Relaxed structures: F-43m ZnS(110) on F-43m GaSb(110)

4 cells of ZnS(110) on 3 of GaSb(110), with [1-10] along [1-1-2]; the film is strained by −1.5% and −1.5% in the plane and +1.3% along its normal. The learned potential PET-MAD placed the film on the substrate, for up to three pairs of terminations. DFT then relaxed up to 6 Å on each side of the interface, with the rest of the substrate held and the rest of the film rigid, and the same atoms of each slab alone.

The strained slab of F-43m ZnS(110) alone (40 S and 40 Zn atoms), relaxed in r2SCAN+rVV10:
80
Lattice="4.3202 6.1097 0 -8.6404 6.1097 0 0 0 30.72" pbc="T T F"
S -1.565 5.308 6.571
S -5.885 8.362 6.57
S 0.595 8.363 6.571
S -3.725 11.417 6.57
Zn -1.772 3.163 7.151
Zn -6.092 6.217 7.151
Zn 0.388 6.218 7.151
Zn -3.932 9.272 7.151
Zn 1.79 2.932 8.548
Zn -2.531 5.987 8.549
Zn 3.95 5.987 8.548
Zn -0.371 9.042 8.549
S -0.399 2.189 8.665
S -4.721 5.245 8.665
S 1.761 5.245 8.665
S -2.56 8.299 8.665
S -1.5 5.255 10.535
S -5.82 8.309 10.535
S 0.66 8.31 10.535
S -3.66 11.365 10.536
Zn -1.472 2.944 10.583
Zn -5.792 5.999 10.583
Zn 0.688 5.999 10.583
Zn -3.632 9.054 10.583
S -0.402 2.186 12.477
Zn 1.78 2.935 12.478
S -4.723 5.241 12.477
S 1.758 5.241 12.477
Zn -2.54 5.99 12.478
Zn 3.94 5.99 12.478
S -2.562 8.296 12.477
Zn -0.38 9.045 12.478
Zn -1.461 2.935 14.401
S -1.482 5.241 14.4
Zn -5.781 5.99 14.401
Zn 0.7 5.99 14.401
S -5.803 8.296 14.4
S 0.678 8.296 14.4
Zn -3.621 9.044 14.401
S -3.643 11.351 14.4
S -0.402 2.186 16.323
Zn 1.78 2.935 16.324
S -4.723 5.241 16.323
S 1.758 5.241 16.323
Zn -2.54 5.99 16.324
Zn 3.94 5.99 16.324
S -2.562 8.296 16.323
Zn -0.38 9.045 16.324
Zn -1.461 2.935 18.247
S -1.482 5.241 18.246
Zn -5.781 5.99 18.247
Zn 0.7 5.99 18.247
S -5.803 8.296 18.246
S 0.678 8.296 18.246
Zn -3.621 9.044 18.247
S -3.643 11.351 18.246
Zn 1.771 2.944 20.137
Zn -2.55 5.999 20.137
Zn 3.931 5.999 20.137
Zn -0.39 9.054 20.137
S -0.417 2.2 20.19
S -4.737 5.255 20.19
S 1.743 5.255 20.19
S -2.577 8.31 20.19
S -1.479 5.243 22.058
S -5.799 8.298 22.058
S 0.681 8.298 22.058
S -3.639 11.353 22.058
Zn -1.45 2.932 22.175
Zn -5.771 5.987 22.175
Zn 0.71 5.987 22.175
Zn -3.611 9.042 22.175
Zn 1.467 3.156 23.571
Zn -2.853 6.211 23.571
Zn 3.628 6.211 23.571
Zn -0.693 9.265 23.571
S -0.488 2.248 24.15
S -4.808 5.302 24.15
S 1.672 5.302 24.15
S -2.648 8.357 24.15
